Relaxed crystal structures

NaAg3Th2O6 (C2/m), relaxed in r2SCAN:
{"group": "C2/m", "cell": {"a": 6.393, "b": 11.075, "c": 6.609, "beta": 108.98}, "sites": [["Na", "2a", 0, 0, 0], ["Th", "4g", 0, 0.3334, 0], ["Ag", "2d", 0.5, 0, 0.5], ["Ag", "4h", 0.5, 0.3205, 0.5], ["O", "4i", 0.4179, 0, 0.1735], ["O", "8j", 0.3787, 0.321, 0.1726]]}

AgScHfO4 (Pmc21), relaxed in r2SCAN:
{"group": "Pmc2_1", "cell": {"a": 3.194, "b": 11.323, "c": 9.579}, "sites": [["Ag", "2a", 0, 0.3938, 0.756], ["Ag", "2b", 0.5, 0.1002, 0.2448], ["Sc", "2a", 0, 0.856, 0.4237], ["Sc", "2a", 0, 0.3627, 0.433], ["Hf", "2b", 0.5, 0.6417, 0.5843], ["Hf", "2b", 0.5, 0.1363, 0.5685], ["O", "2a", 0, 0.8945, 0.2067], ["O", "2a", 0, 0.2404, 0.1178], ["O", "2a", 0, 0.5335, 0.5242], ["O", "2a", 0, 0.1736, 0.4309], ["O", "2b", 0.5, 0.6022, 0.7938], ["O", "2b", 0.5, 0.2639, 0.8948], ["O", "2b", 0.5, 0.967, 0.4863], ["O", "2b", 0.5, 0.3194, 0.5706]]}

LiAg3Ta4O12 (R3c), relaxed in r2SCAN:
{"group": "R3c", "cell": {"a": 10.952, "c": 13.804}, "sites": [["Li", "6a", 0, 0, 0.3008], ["Ag", "18b", 0.4996, 0, 0.2541], ["Ta", "6a", 0, 0, 0.0092], ["Ta", "18b", 0.5031, 0.0026, 0.0082], ["O", "18b", 0.2134, 0.0017, 0.2518], ["O", "18b", 0.7163, -0.0017, 0.25], ["O", "18b", 0.2161, 0.498, 0.2489], ["O", "18b", 0.7157, 0.4945, 0.2457]]}

CaAg3HfTa3O12 (R3c), relaxed in r2SCAN:
{"group": "R3c", "cell": {"a": 11.079, "c": 13.915}, "sites": [["Ca", "6a", 0, 0, 0.2648], ["Ag", "18b", 0.5003, -0.0004, 0.2547], ["Hf", "6a", 0, 0, 0.0042], ["Ta", "18b", 0.4985, 0.0027, 0.0065], ["O", "18b", 0.2143, 0.0006, 0.2519], ["O", "18b", 0.7184, 0.0005, 0.2524], ["O", "18b", 0.2147, 0.4982, 0.2577], ["O", "18b", 0.7128, 0.4965, 0.2413]]}

NaAg3Ta4O12 (R3c), relaxed in r2SCAN:
{"group": "R3c", "cell": {"a": 11.034, "c": 13.721}, "sites": [["Na", "6a", 0, 0, 0.2593], ["Ag", "18b", 0.5004, 0.0001, 0.253], ["Ta", "6a", 0, 0, 0.0047], ["Ta", "18b", 0.502, 0.0009, 0.0048], ["O", "18b", 0.2192, -0.0002, 0.251], ["O", "18b", 0.7212, -0.0005, 0.2506], ["O", "18b", 0.2207, 0.501, 0.2521], ["O", "18b", 0.7193, 0.4977, 0.249]]}

LaAg3AlTa3O12 (R-3c), relaxed in r2SCAN:
{"group": "R-3c", "cell": {"a": 11.097, "c": 13.492}, "sites": [["Ag", "18e", 0.496, 0, 0.25], ["La", "6a", 0, 0, 0.25], ["Al", "6b", 0, 0, 0], ["Ta", "18d", 0.5, 0, 0], ["O", "18e", 0.2217, 0, 0.25], ["O", "18e", 0.7292, 0, 0.25], ["O", "36f", 0.0571, 0.1609, 0.9117]]}

LiAg3Ta4O12 (Pm), relaxed in r2SCAN:
{"group": "Pm", "cell": {"a": 5.608, "b": 7.773, "c": 5.47, "beta": 90.54}, "sites": [["Li", "1a", 0.8804, 0, 0.0232], ["Ag", "1a", 0.5001, 0, 0.501], ["Ag", "1b", 0.9773, 0.5, 0.0104], ["Ag", "1b", 0.4798, 0.5, 0.4926], ["Ta", "2c", 0.9824, 0.2461, 0.5112], ["Ta", "2c", 0.4786, 0.2509, 0.004], ["O", "1a", 0.5121, 0, 0.0669], ["O", "1a", 0.9832, 0, 0.4122], ["O", "1b", 0.51, 0.5, 0.9295], ["O", "1b", 0.0081, 0.5, 0.565], ["O", "2c", 0.277, 0.2124, 0.7192], ["O", "2c", 0.7847, 0.2064, 0.7888], ["O", "2c", 0.7217, 0.2847, 0.2785], ["O", "2c", 0.2207, 0.2795, 0.2213]]}

LiAg3Ta4O12 (R3), relaxed in r2SCAN:
{"group": "R3", "cell": {"a": 5.46, "c": 27.627}, "sites": [["Li", "3a", 0, 0, 0.148], ["Ag", "3a", 0, 0, 0.3772], ["Ag", "3a", 0, 0, 0.6266], ["Ag", "3a", 0, 0, 0.8781], ["Ta", "3a", 0, 0, 0.0052], ["Ta", "3a", 0, 0, 0.254], ["Ta", "3a", 0, 0, 0.5013], ["Ta", "3a", 0, 0, 0.7547], ["O", "9b", 0.4098, -0.0002, 0.125], ["O", "9b", 0.564, -0.0033, 0.3754], ["O", "9b", 0.4353, -0.0028, 0.6248], ["O", "9b", 0.5583, -0.0077, 0.8726]]}
